Relaxed structures from a DFT study of randomly placed Al atoms on Ta sites in TaC (Fm-3m); 12.0 per 100 lattice sites, or 24% of the Ta sites

They can include metastable forms, forms that only their symmetry keeps from distorting, and reference structures, such as a clean host or a free molecule. Many lattices were held, and may come from another functional. Learned potentials proposed many of the starting structures, and made any amorphous part.

A periodic cell (25 Al, 104 C and 79 Ta atoms), relaxed in PBEsol with the lattice free:
208
Lattice="6.6042 -8.8067 6.6085 -11.0065 -6.6055 -0.0011 4.3994 -6.602 -11.0065" pbc="T T T"
C -4.411 -15.432 -8.821
Ta -4.392 -13.202 -8.812
C -2.21 -13.212 -8.837
Ta -0.03 -13.199 -8.795
C -4.404 -11.008 -8.771
Ta -2.197 -11 -8.793
C -0.013 -11.001 -8.767
Ta 2.173 -10.984 -8.806
C -2.196 -8.794 -8.805
Ta -0.009 -8.796 -8.771
C 2.197 -8.798 -8.772
Ta 4.417 -8.812 -8.783
Ta 2.183 -6.612 -8.826
C 4.397 -6.606 -8.813
C -0.047 -17.616 -6.601
Ta -4.388 -15.444 -6.574
C -2.204 -15.423 -6.581
Ta -0.027 -15.431 -6.591
C 2.199 -15.409 -6.592
C -4.398 -13.179 -6.6
Ta -2.213 -13.174 -6.576
C -0.006 -13.163 -6.6
Ta 2.203 -13.205 -6.612
C 4.406 -13.196 -6.553
C -6.547 -11.006 -6.612
Al -4.363 -10.997 -6.579
C -2.201 -11.005 -6.566
Al -0.016 -10.973 -6.567
C 2.162 -10.97 -6.599
Ta 4.414 -11.007 -6.579
C 6.62 -11.002 -6.615
C -4.411 -8.797 -6.613
Ta -2.226 -8.802 -6.606
C 0.02 -8.825 -6.608
Al 2.168 -8.803 -6.572
C 4.366 -8.806 -6.6
Ta -0.003 -6.567 -6.59
C 2.192 -6.628 -6.574
Ta 4.399 -6.596 -6.603
Ta 2.184 -4.394 -6.599
Al -2.263 -17.613 -6.546
Ta 6.606 -13.175 -6.519
Al -2.196 -10.999 -4.453
Al -2.222 -6.585 -4.466
C -0.045 -19.823 -4.403
Ta 2.227 -19.807 -4.422
C -2.222 -17.603 -4.426
Ta -0.013 -17.61 -4.396
C 2.2 -17.61 -4.399
Ta 4.413 -17.614 -4.395
C 6.599 -17.566 -4.418
Al -2.237 -15.467 -4.426
C -4.385 -15.445 -4.404
C -0.046 -15.398 -4.399
Ta 2.206 -15.393 -4.408
C 4.432 -15.373 -4.394
C 8.765 -15.375 -4.394
Al 6.597 -15.344 -4.391
Ta -4.38 -13.18 -4.403
C -2.195 -13.232 -4.39
Ta -0.011 -13.21 -4.405
C 2.237 -13.208 -4.367
C 6.594 -13.21 -4.377
Al 8.71 -13.173 -4.386
Al 6.646 -11.066 -4.399
Ta -6.617 -10.998 -4.415
C -4.37 -11.012 -4.445
C -0.034 -11.012 -4.431
Ta 2.194 -11.045 -4.401
C 4.429 -11.028 -4.403
C -6.606 -8.805 -4.363
Ta -4.409 -8.803 -4.405
C -2.203 -8.801 -4.409
Ta -0.009 -8.795 -4.417
C 2.199 -8.782 -4.432
Ta 4.388 -8.804 -4.412
C -4.366 -6.606 -4.437
C -0.004 -6.6 -4.405
Al 2.187 -6.628 -4.437
C 4.361 -6.596 -4.397
Ta -0.007 -4.409 -4.383
C 2.203 -4.448 -4.411
Al 4.465 -13.203 -4.328
Al 6.568 -13.215 -2.278
C -2.205 -11.007 -2.251
C -2.211 -6.6 -2.252
C 2.202 -6.591 -2.25
Ta -0.002 -19.818 -2.214
Ta -2.23 -17.615 -2.238
C -0.011 -17.61 -2.205
Ta 2.21 -17.613 -2.189
Ta -4.411 -15.403 -2.225
C -2.204 -15.409 -2.236
Ta -0.002 -15.4 -2.208
C 2.205 -15.387 -2.177
Ta 4.402 -15.392 -2.207
C 6.6 -15.383 -2.209
C -4.41 -13.202 -2.206
Ta -2.209 -13.206 -2.212
C 0.039 -13.208 -2.167
Al 2.251 -13.242 -2.16
C 4.402 -13.213 -2.193
C 8.772 -13.21 -2.222
Ta 4.404 -11.068 -2.21
C -6.606 -10.957 -2.169
Ta -4.407 -10.992 -2.201
Ta 0.002 -11.029 -2.198
C 2.203 -11.043 -2.221
C 6.602 -11.033 -2.237
C -8.817 -8.805 -2.179
C -4.447 -8.805 -2.211
Ta -2.187 -8.807 -2.237
C 0.009 -8.818 -2.205
Ta 2.206 -8.791 -2.206
C 4.398 -8.817 -2.204
C -6.595 -6.604 -2.189
Ta -4.422 -6.623 -2.21
Ta 0.001 -6.616 -2.223
Ta 4.396 -6.583 -2.202
Ta -2.183 -4.396 -2.197
C 0.004 -4.358 -2.199
Ta 2.198 -4.381 -2.211
Al 0.033 -2.195 -2.164
Al -6.651 -8.792 -2.119
Al -6.637 -6.643 -0.057
C -2.201 -17.621 -0.01
Ta 0.015 -17.624 -0.023
C -4.407 -15.416 0.002
Ta -2.216 -15.413 0.013
C 0.036 -15.388 0.003
C 4.39 -15.397 0.026
Al 2.238 -15.338 -0.005
Al 0.085 -13.252 -0.019
Al 4.384 -13.267 -0.042
Ta -4.432 -13.206 -0.002
C -2.147 -13.208 -0.003
C 2.205 -13.226 -0.024
C 6.571 -13.206 -0.042
C 0.008 -11.053 0.006
Ta 2.214 -11.052 -0.022
C 4.407 -11.063 0.007
C -4.441 -11.009 0
Ta -2.176 -11.023 0.012
Ta 6.594 -11.035 -0.007
Al -6.674 -10.933 0.003
Al -8.764 -8.829 -0.016
C -6.627 -8.794 -0.016
Ta -4.43 -8.796 -0.014
C -2.208 -8.81 -0.009
Ta 0.004 -8.793 -0.007
C 2.206 -8.815 0
Ta 4.412 -8.811 -0.006
C -8.775 -6.632 0.005
C -4.437 -6.599 -0.003
Ta -2.187 -6.59 0.017
C 0.01 -6.593 -0.006
Ta 2.212 -6.59 0.016
C 4.39 -6.542 0.002
C -6.6 -4.458 -0.027
Ta -4.411 -4.414 -0.033
C -2.212 -4.397 0.004
Ta 0.001 -4.38 -0.005
C 2.218 -4.382 0.034
Ta -2.24 -2.209 -0.022
C 0.028 -2.193 -0.025
Ta 0.002 -0.017 0
Ta -2.186 -17.608 2.209
Ta -4.413 -15.426 2.22
C -2.196 -15.414 2.207
Ta 0.01 -15.414 2.188
C -4.406 -13.208 2.214
Ta -2.184 -13.22 2.217
C 0.005 -13.221 2.203
Ta 2.214 -13.224 2.205
C 4.404 -13.248 2.168
C -6.631 -11.005 2.217
Ta -4.436 -11.003 2.197
C -2.206 -11.014 2.211
Ta 0.021 -11.032 2.205
C 2.211 -11.023 2.246
Ta 4.389 -11.015 2.215
Ta -6.619 -8.82 2.183
C -4.418 -8.804 2.199
Ta -2.206 -8.805 2.223
C 0.008 -8.808 2.208
Ta 2.21 -8.83 2.202
C 4.398 -8.797 2.205
C -2.197 -6.598 2.208
Ta 0.033 -6.585 2.2
C 2.2 -6.569 2.234
Ta 4.384 -6.586 2.207
C 0.039 -4.402 2.207
Al 2.253 -4.373 2.195
C 6.607 -11.016 2.253
C -4.404 -15.441 4.415
Ta -2.187 -15.432 4.403
Ta -4.44 -13.186 4.422
C -2.158 -13.212 4.412
Al 0.039 -13.238 4.423
C 2.179 -13.178 4.393
C 0.042 -11.052 4.41
Ta -2.174 -11.01 4.412
Al 2.18 -11.014 4.441
C 4.413 -11.015 4.405
Ta 0.024 -8.784 4.436
C 2.2 -8.841 4.429
Ta 4.385 -8.827 4.436
C 4.4 -6.585 4.447

A periodic cell (25 Al, 104 C and 79 Ta atoms), relaxed in PBEsol with the lattice free:
208
Lattice="-11.0097 0.0007 -6.6061 -4.4012 8.8113 8.8027 4.3986 8.8075 -8.8001" pbc="T T T"
C -6.592 8.793 -13.23
Al -4.457 8.796 -13.205
Ta -8.774 6.621 -11.007
C -6.598 6.612 -11.048
Ta -4.41 6.625 -10.965
C -8.804 8.816 -11.014
Ta -6.577 8.815 -11.012
C -4.41 8.838 -11.008
Ta -2.227 8.813 -10.983
C -0.013 8.816 -10.992
C -6.579 11.015 -11.016
Al -4.378 10.983 -11
Ta -8.82 4.41 -8.831
C -6.561 4.405 -8.805
C -8.796 6.605 -8.8
Ta -6.577 6.614 -8.777
C -4.4 6.61 -8.768
Al -2.306 6.617 -8.753
Ta -8.822 8.805 -8.81
C -6.567 8.808 -8.803
Al -4.358 8.809 -8.799
C -2.241 8.795 -8.8
Ta -0.037 8.807 -8.794
C 2.235 8.809 -8.798
C -8.807 11.016 -8.818
Ta -6.597 11.006 -8.816
C -4.376 10.983 -8.835
Al -2.22 10.997 -8.804
Ta -8.786 13.231 -8.785
C -6.604 13.213 -8.773
Al -0.01 11.064 -6.666
C -11.005 2.156 -6.594
Ta -8.815 2.214 -6.573
C -6.613 2.194 -6.608
Ta -11.009 4.427 -6.559
C -8.816 4.407 -6.568
Ta -6.595 4.403 -6.598
C -4.408 4.43 -6.584
Ta -2.217 4.419 -6.613
Ta -8.821 6.599 -6.58
C -6.58 6.605 -6.593
Al -4.36 6.61 -6.606
C -2.219 6.608 -6.599
Ta -0.045 6.607 -6.606
C 2.243 6.605 -6.6
C -8.806 8.8 -6.594
Ta -6.563 8.798 -6.605
C -4.411 8.788 -6.603
Ta -2.211 8.82 -6.614
Ta 2.193 8.79 -6.619
C -0.007 8.854 -6.609
C -11.012 11.023 -6.596
Ta -8.815 10.998 -6.605
Ta -4.408 10.992 -6.607
C -2.179 11.011 -6.629
C 2.173 11.036 -6.603
C -6.606 11.061 -6.615
C -8.774 13.249 -6.609
C -4.448 13.199 -6.606
Ta -2.187 13.183 -6.636
Al -6.638 13.252 -6.608
C -10.982 15.438 -6.595
Al -8.859 15.448 -6.578
C -6.644 15.391 -6.605
Al -10.945 17.549 -6.572
Al -4.375 8.733 -4.451
Al -10.939 15.476 -4.462
Ta -10.973 2.202 -4.413
C -8.803 2.21 -4.36
Ta -6.62 2.197 -4.409
C -4.413 2.253 -4.393
C -11.015 4.427 -4.407
Al -8.825 4.395 -4.368
C -6.616 4.402 -4.401
C -2.238 4.429 -4.403
Ta 0.001 4.415 -4.403
Al -4.397 4.47 -4.433
Al -11.05 6.577 -4.4
C -8.833 6.569 -4.406
Ta -6.56 6.597 -4.409
C -4.387 6.602 -4.434
Al -2.297 6.601 -4.438
C -0.056 6.604 -4.415
C -11.013 8.769 -4.375
Ta -8.837 8.819 -4.386
C -6.571 8.807 -4.4
C -2.24 8.777 -4.406
Ta -0.007 8.801 -4.42
Ta -11.011 11.017 -4.404
C -8.817 11.019 -4.396
Ta -6.61 11.018 -4.422
C -4.408 10.961 -4.413
Ta -2.208 11.013 -4.391
C -0.016 11.008 -4.449
Ta 2.175 11.022 -4.436
Ta -8.805 13.22 -4.436
C -6.61 13.223 -4.431
Ta -4.424 13.22 -4.405
C -2.209 13.207 -4.373
Ta 0.009 13.218 -4.398
C -11.001 13.269 -4.405
C -8.826 15.442 -4.404
Ta -6.633 15.43 -4.416
C -4.419 15.419 -4.397
C -4.396 8.803 -2.25
C -6.627 2.202 -2.169
Ta -4.411 2.221 -2.18
C -2.2 2.21 -2.194
Ta 0.014 2.206 -2.183
Ta -11.002 4.39 -2.241
C -8.81 4.375 -2.233
Ta -6.61 4.384 -2.196
C -4.408 4.4 -2.211
Ta -2.217 4.415 -2.196
C -0.01 4.408 -2.185
C -11.015 6.638 -2.225
Ta -8.813 6.614 -2.227
C -6.601 6.603 -2.207
Ta -4.399 6.596 -2.189
C -2.203 6.602 -2.198
Ta -0.009 6.607 -2.218
C -13.182 8.833 -2.203
Al -11.049 8.793 -2.23
C -8.854 8.811 -2.203
Ta -6.572 8.816 -2.202
Ta -2.216 8.784 -2.212
C -0.011 8.808 -2.208
Al -13.181 10.975 -2.202
C -11.045 10.977 -2.205
Ta -8.804 11.006 -2.187
C -6.608 11.019 -2.161
Ta -4.415 11.011 -2.21
Ta -0.006 11.01 -2.182
C -2.203 11.066 -2.204
C -13.21 13.164 -2.197
Ta -10.991 13.235 -2.201
C -8.811 13.221 -2.167
Ta -6.632 13.229 -2.161
C -4.362 13.218 -2.206
C -0.024 13.246 -2.204
Al -2.166 13.253 -2.209
C -6.618 15.414 -2.152
Ta -4.433 15.421 -2.187
C -2.169 15.384 -2.194
Al 0.018 15.419 -2.133
C -4.429 2.22 0.018
Ta -2.18 2.197 0.012
Ta -8.831 4.388 -0.009
C -6.57 4.366 -0.009
Al -4.373 4.364 0.028
C -2.224 4.415 0.018
Al -2.205 6.541 0.039
C -13.241 6.607 0.009
Ta -10.998 6.611 0.019
C -8.805 6.593 -0.005
Ta -6.616 6.582 -0.015
C -4.372 6.567 -0.014
C -0.051 6.613 0.027
Ta -13.21 8.791 -0.02
C -11.011 8.805 -0.037
Ta -8.818 8.8 -0.015
Ta -4.383 8.825 0.013
C -2.207 8.77 -0.009
Ta -0.026 8.793 -0.003
C -6.602 8.863 -0.007
C -13.212 11.015 -0.032
Ta -11.024 11.015 -0.005
C -4.45 11.015 0.001
Ta -2.189 11.043 -0.029
C -8.779 11.057 0
Al -6.637 11.066 0.007
C -6.634 13.222 0.002
Ta -4.394 13.226 -0.01
C -2.202 13.227 -0.04
Ta -0.009 13.241 -0.008
C -4.442 15.427 0.008
Ta -2.164 15.418 -0.007
Al -8.766 13.268 0.051
Al -2.224 4.421 2.147
C -4.374 4.386 2.181
Ta -8.779 6.598 2.202
C -6.587 6.589 2.195
Ta -4.402 6.598 2.159
C -2.187 6.582 2.176
C -13.223 8.796 2.22
Ta -11.049 8.814 2.224
C -8.82 8.814 2.205
Ta -6.599 8.804 2.18
C -4.395 8.8 2.206
Ta -2.191 8.805 2.198
Ta -8.815 11.026 2.193
C -6.607 11.019 2.171
Ta -4.395 11.01 2.204
C -2.195 11.014 2.233
C -4.405 13.217 2.197
Ta -2.187 13.231 2.234
C -2.193 4.401 4.355
Ta -6.601 6.602 4.416
C -4.388 6.603 4.439
Ta -2.192 6.579 4.379
C -11.053 8.812 4.407
Ta -8.79 8.806 4.422
C -6.601 8.813 4.404
Ta -4.406 8.791 4.392
Ta -6.629 11.015 4.42
C -4.36 11.009 4.408
Ta -6.593 8.824 6.626
C -4.398 8.775 6.633

A periodic cell (25 Al, 104 C and 79 Ta atoms), relaxed in PBEsol with the lattice free:
208
Lattice="-0.0008 -8.8036 8.8025 -4.3972 8.7997 8.799 -13.214 -2.2062 -2.2047" pbc="T T T"
C -13.208 -2.203 -0.004
Ta -10.987 -2.2 -0.006
C -8.785 -2.23 0.02
Al -6.679 -2.229 0.014
C -6.614 -0.047 -0.01
C -13.21 -4.413 2.188
Ta -10.971 -4.407 2.195
C -8.806 -4.405 2.173
Ta -6.634 -4.399 2.183
Ta -13.217 -2.195 2.218
C -10.963 -2.199 2.201
Al -8.78 -2.192 2.175
C -6.644 -2.197 2.171
Ta -4.413 -2.221 2.193
C -2.209 -2.201 2.188
Ta -0.021 -2.193 2.186
C -13.2 0.003 2.199
Ta -10.974 0.001 2.203
C -8.811 0.01 2.235
Ta -6.622 -0.001 2.185
C -4.414 0.04 2.203
Ta -2.219 0.017 2.207
Ta -13.23 2.185 2.201
Al -8.792 2.171 2.232
C -8.804 -6.611 4.35
Ta -13.193 -8.822 4.419
C -13.215 -6.617 4.428
Ta -11.01 -6.615 4.393
Ta -6.61 -6.592 4.401
Ta -13.199 -4.407 4.418
C -10.999 -4.401 4.406
Ta -8.806 -4.42 4.416
C -6.611 -4.397 4.44
Ta -4.415 -4.413 4.421
C -2.209 -4.403 4.421
C -13.206 -2.2 4.413
Ta -10.979 -2.181 4.406
C -8.809 -2.176 4.366
Ta -6.627 -2.195 4.424
C -4.414 -2.198 4.404
Ta -2.217 -2.207 4.403
Ta -13.215 -0.003 4.416
C -10.981 -0.011 4.439
Al -8.804 -0.01 4.402
C -6.635 -0.007 4.427
Ta -4.412 0.012 4.4
C -2.204 -0.01 4.411
Ta -15.403 2.201 4.388
C -13.203 2.19 4.445
Ta -11.005 2.178 4.393
C -8.809 2.165 4.374
Ta -6.612 2.194 4.388
C -4.402 2.197 4.382
Ta -2.205 2.19 4.392
Ta -4.381 4.392 4.413
C -13.182 -8.771 6.601
Al -11.025 -8.777 6.6
C -8.859 -8.804 6.602
Al -13.225 -6.606 6.604
C -11.042 -6.635 6.603
Ta -8.8 -6.613 6.595
C -6.582 -6.578 6.601
Al -4.415 -6.577 6.641
C -2.233 -6.633 6.609
C -13.239 -4.443 6.601
Ta -11.012 -4.405 6.616
C -8.763 -4.399 6.601
Al -6.557 -4.415 6.639
C -4.426 -4.429 6.626
Ta -2.197 -4.401 6.637
C -15.411 -2.24 6.629
Ta -13.223 -2.206 6.604
C -11.006 -2.192 6.643
Ta -8.797 -2.187 6.611
C -6.618 -2.204 6.616
Ta -4.432 -2.205 6.623
Ta -15.419 0.012 6.618
C -13.179 0.018 6.602
Al -10.993 -0.024 6.597
C -8.798 -0.012 6.568
Al -6.626 0.006 6.575
C -4.44 0.024 6.606
Ta -2.2 -0.013 6.614
C -15.359 2.193 6.593
Al -13.164 2.191 6.642
C -11.035 2.162 6.595
Ta -8.826 2.172 6.603
C -6.572 2.158 6.591
Al -4.428 2.16 6.597
C -2.254 2.193 6.605
C -4.405 4.343 6.6
Ta -15.376 4.382 6.611
C -13.208 4.362 6.627
Ta -11.018 4.42 6.589
C -8.804 4.381 6.585
Ta -6.605 4.388 6.57
Ta -13.187 6.6 6.601
Ta -8.823 6.586 6.606
C -2.213 -2.204 6.651
Ta -13.199 -8.804 8.782
C -11.002 -8.813 8.762
Ta -8.8 -8.785 8.797
Ta -4.429 -8.8 8.8
C -2.207 -8.791 8.76
C -13.212 -6.604 8.767
Ta -11.006 -6.614 8.813
C -8.798 -6.601 8.844
Ta -6.601 -6.579 8.804
C -4.409 -6.574 8.818
Ta -2.234 -6.597 8.801
C -15.416 -4.382 8.806
Ta -13.211 -4.401 8.794
C -11.016 -4.362 8.791
Ta -8.82 -4.407 8.791
C -6.57 -4.395 8.77
Al -4.387 -4.417 8.783
C -2.18 -4.372 8.8
Al -15.396 -2.235 8.816
C -13.214 -2.209 8.818
Al -11.024 -2.181 8.835
C -8.848 -2.206 8.844
Ta -6.604 -2.214 8.804
C -4.365 -2.227 8.808
Al -2.203 -2.226 8.848
Ta -13.195 -0.059 8.802
C -15.436 -0.035 8.787
C -11.014 -0.029 8.767
Ta -8.819 -0.022 8.805
C -6.6 -0.018 8.757
Ta -4.393 0.009 8.807
Ta -15.366 2.204 8.799
C -13.205 2.219 8.8
Ta -11.036 2.182 8.788
C -8.815 2.185 8.787
Ta -6.6 2.17 8.792
C -4.394 2.202 8.795
C -15.376 4.401 8.794
Al -13.174 4.405 8.818
C -11.024 4.424 8.79
Ta -8.805 4.396 8.784
C -6.607 4.401 8.789
Ta -4.409 4.389 8.793
C -8.856 6.601 8.794
Ta -6.582 6.629 8.776
C -4.381 6.591 8.797
Al -15.381 -4.342 10.945
C -15.409 -6.555 10.992
C -10.973 -6.602 11.001
C -6.61 -6.606 10.992
Al -4.434 -6.565 10.967
C -2.253 -6.596 10.996
C -13.235 -4.399 10.995
Ta -10.995 -4.393 10.996
C -8.803 -4.427 10.994
Ta -6.604 -4.396 11.009
C -4.404 -4.422 10.961
Ta -2.202 -4.406 10.991
C -15.372 -2.227 10.975
Al -13.195 -2.224 10.97
C -11.022 -2.211 10.996
Al -8.884 -2.221 10.993
C -6.644 -2.201 10.997
Ta -4.36 -2.204 10.984
Ta -15.385 -0.017 10.963
C -13.207 0.006 10.99
Ta -11.022 -0.035 11.013
C -8.806 -0.038 10.998
Ta -6.615 -0.01 10.997
C -4.38 0.026 10.999
C -15.363 2.183 11.001
Al -13.193 2.214 10.951
C -11.052 2.185 10.998
Ta -8.821 2.203 10.974
C -6.557 2.181 10.998
Al -4.365 2.163 10.984
C -8.818 4.389 11.002
Ta -6.605 4.376 11.008
C -4.384 4.35 10.992
Al -11.023 -2.206 13.134
C -15.408 -4.401 13.152
Ta -13.207 -4.411 13.173
C -11.012 -4.371 13.197
Ta -8.816 -4.388 13.185
C -6.602 -4.401 13.2
Ta -15.384 -2.216 13.185
C -13.167 -2.213 13.163
C -8.85 -2.203 13.161
Ta -6.605 -2.2 13.189
C -4.353 -2.209 13.187
C -15.409 -0.021 13.226
Ta -13.211 -0.013 13.193
C -11.005 -0.039 13.21
Ta -8.807 -0.02 13.201
C -6.596 -0.011 13.243
Ta -4.395 0 13.199
C -8.809 2.189 13.233
Ta -6.601 2.194 13.207
C -4.387 2.197 13.158
Ta -4.403 4.377 13.179
Ta -17.595 -2.218 15.377
C -15.39 -2.161 15.384
C -11.009 -2.195 15.386
C -6.609 -2.151 15.39
Ta -4.39 -2.176 15.396
Ta -10.995 -0.024 15.402
C -8.771 0.038 15.399
Al -6.649 0.036 15.398
C -4.443 0.01 15.396

A periodic cell (104 C and 104 Ta atoms), relaxed in PBEsol with the lattice free:
208
Lattice="6.6671 -8.8853 6.6674 -11.1035 -6.6585 -0.0009 4.4424 -6.6617 -11.1069" pbc="T T T"
C -4.439 -15.542 -8.885
Ta -4.439 -13.321 -8.885
C -2.219 -13.322 -8.885
Ta 0.004 -13.322 -8.885
C -4.441 -11.101 -8.886
Ta -2.218 -11.101 -8.886
C 0.002 -11.102 -8.886
Ta 2.224 -11.102 -8.885
C -2.22 -8.881 -8.886
Ta 0.002 -8.881 -8.886
C 2.222 -8.882 -8.885
Ta 4.444 -8.883 -8.885
Ta 2.222 -6.661 -8.885
C 4.442 -6.662 -8.885
Ta -2.216 -17.763 -6.663
C 0.004 -17.764 -6.662
Ta -4.437 -15.542 -6.664
C -2.218 -15.543 -6.663
Ta 0.005 -15.543 -6.663
C 2.224 -15.544 -6.662
C -4.44 -13.322 -6.664
Ta -2.218 -13.322 -6.664
C 0.002 -13.322 -6.663
Ta 2.225 -13.323 -6.663
C 4.445 -13.324 -6.663
Ta 6.668 -13.324 -6.662
C -6.662 -11.1 -6.665
Ta -4.44 -11.101 -6.664
C -2.22 -11.102 -6.664
Ta 0.003 -11.102 -6.664
C 2.223 -11.103 -6.663
Ta 4.445 -11.104 -6.663
C 6.665 -11.104 -6.662
C -4.441 -8.881 -6.665
Ta -2.219 -8.881 -6.664
C 0.001 -8.881 -6.664
Ta 2.223 -8.882 -6.663
C 4.443 -8.883 -6.663
Ta 0.002 -6.661 -6.664
C 2.221 -6.662 -6.664
Ta 4.444 -6.662 -6.664
Ta 2.221 -4.441 -6.664
C 0.005 -19.985 -4.441
Ta 2.227 -19.985 -4.44
C -2.217 -17.764 -4.441
Ta 0.006 -17.764 -4.441
C 2.225 -17.765 -4.441
Ta 4.448 -17.766 -4.44
C 6.667 -17.766 -4.44
C -4.439 -15.543 -4.442
Ta -2.217 -15.543 -4.441
C 0.003 -15.544 -4.441
Ta 2.226 -15.544 -4.441
C 4.446 -15.545 -4.441
Ta 6.669 -15.546 -4.44
C 8.888 -15.546 -4.44
Ta -4.438 -13.322 -4.442
C -2.218 -13.323 -4.442
Ta 0.004 -13.323 -4.441
C 2.224 -13.324 -4.441
Ta 4.446 -13.324 -4.441
C 6.666 -13.325 -4.441
Ta 8.888 -13.326 -4.44
Ta -6.66 -11.101 -4.443
C -4.44 -11.101 -4.443
Ta -2.218 -11.102 -4.442
C 0.002 -11.102 -4.442
Ta 2.225 -11.103 -4.441
C 4.445 -11.104 -4.442
Ta 6.667 -11.105 -4.441
C -6.662 -8.88 -4.443
Ta -4.44 -8.88 -4.443
C -2.22 -8.882 -4.442
Ta 0.002 -8.882 -4.442
C 2.222 -8.882 -4.442
Ta 4.444 -8.883 -4.441
C -4.442 -6.66 -4.443
Ta -2.22 -6.661 -4.443
C 0 -6.661 -4.443
Ta 2.223 -6.662 -4.442
C 4.443 -6.663 -4.442
Ta 0.001 -4.44 -4.444
C 2.221 -4.441 -4.442
Ta 0.007 -19.985 -2.219
Ta -2.216 -17.764 -2.22
C 0.004 -17.765 -2.219
Ta 2.227 -17.765 -2.219
Ta -4.437 -15.543 -2.22
C -2.217 -15.543 -2.22
Ta 0.005 -15.544 -2.22
C 2.225 -15.545 -2.219
Ta 4.447 -15.546 -2.219
C 6.667 -15.546 -2.219
C -4.44 -13.322 -2.221
Ta -2.218 -13.322 -2.22
C 0.003 -13.323 -2.22
Ta 2.226 -13.324 -2.22
C 4.445 -13.325 -2.219
Ta 6.668 -13.326 -2.219
C 8.888 -13.326 -2.219
C -6.661 -11.101 -2.221
Ta -4.439 -11.102 -2.221
C -2.219 -11.102 -2.22
Ta 0.003 -11.103 -2.22
C 2.223 -11.104 -2.22
Ta 4.445 -11.104 -2.22
C 6.665 -11.105 -2.219
C -8.883 -8.879 -2.222
Ta -6.66 -8.88 -2.221
C -4.441 -8.881 -2.221
Ta -2.218 -8.881 -2.221
C 0.002 -8.882 -2.221
Ta 2.224 -8.883 -2.22
C 4.444 -8.884 -2.22
C -6.662 -6.66 -2.222
Ta -4.44 -6.66 -2.222
C -2.22 -6.661 -2.221
Ta 0.002 -6.661 -2.221
C 2.222 -6.662 -2.221
Ta 4.444 -6.663 -2.22
Ta -2.22 -4.44 -2.221
C 0 -4.441 -2.222
Ta 2.223 -4.442 -2.22
Ta 0.001 -2.22 -2.221
C -2.217 -17.764 0.002
Ta 0.006 -17.764 0.003
C -4.439 -15.543 0.001
Ta -2.216 -15.544 0.002
C 0.004 -15.544 0.002
Ta 2.226 -15.545 0.002
C 4.446 -15.546 0.003
Ta -4.437 -13.322 0.001
C -2.218 -13.323 0.001
Ta 0.004 -13.323 0.002
C 2.224 -13.325 0.002
Ta 4.446 -13.325 0.003
C 6.666 -13.326 0.002
Ta -6.66 -11.101 0.001
C -4.44 -11.102 0.001
Ta -2.217 -11.102 0.002
C 0.002 -11.103 0.001
Ta 2.225 -11.104 0.002
C 4.445 -11.105 0.002
Ta 6.667 -11.105 0.003
Ta -8.881 -8.88 0
C -6.661 -8.881 0
Ta -4.439 -8.881 0
C -2.219 -8.882 0.001
Ta 0.003 -8.882 0.001
C 2.223 -8.883 0.002
Ta 4.445 -8.884 0.002
C -8.883 -6.659 0
Ta -6.66 -6.66 0
C -4.441 -6.66 0
Ta -2.218 -6.661 0
C 0.002 -6.662 0.001
Ta 2.224 -6.663 0.001
C 4.444 -6.664 0.001
C -6.663 -4.44 -0.001
Ta -4.44 -4.44 0
C -2.22 -4.441 0
Ta 0.002 -4.441 0.001
C 2.222 -4.442 0.001
Ta -2.22 -2.22 0
C 0 -2.221 0
Ta 0.001 0 0
Ta -2.215 -17.764 2.224
Ta -4.436 -15.543 2.223
C -2.217 -15.544 2.224
Ta 0.006 -15.545 2.224
C -4.439 -13.323 2.223
Ta -2.216 -13.323 2.223
C 0.004 -13.324 2.224
Ta 2.226 -13.325 2.224
C 4.446 -13.326 2.224
C -6.66 -11.102 2.222
Ta -4.437 -11.102 2.223
C -2.218 -11.102 2.223
Ta 0.004 -11.103 2.223
C 2.224 -11.104 2.224
Ta 4.446 -11.105 2.223
C 6.666 -11.105 2.224
Ta -6.66 -8.881 2.222
C -4.44 -8.881 2.222
Ta -2.217 -8.882 2.223
C 0.003 -8.883 2.223
Ta 2.225 -8.884 2.223
C 4.445 -8.884 2.224
C -2.219 -6.661 2.222
Ta 0.003 -6.662 2.223
C 2.223 -6.663 2.223
Ta 4.445 -6.663 2.223
C 0.001 -4.442 2.222
Ta 2.224 -4.442 2.223
C -4.437 -15.543 4.445
Ta -2.215 -15.544 4.446
Ta -4.436 -13.322 4.445
C -2.217 -13.324 4.445
Ta 0.006 -13.324 4.445
C 2.225 -13.325 4.445
Ta -2.216 -11.103 4.445
C 0.004 -11.104 4.445
Ta 2.226 -11.104 4.446
C 4.446 -11.105 4.445
Ta 0.004 -8.883 4.444
C 2.224 -8.884 4.445
Ta 4.446 -8.884 4.446
C 4.445 -6.664 4.445
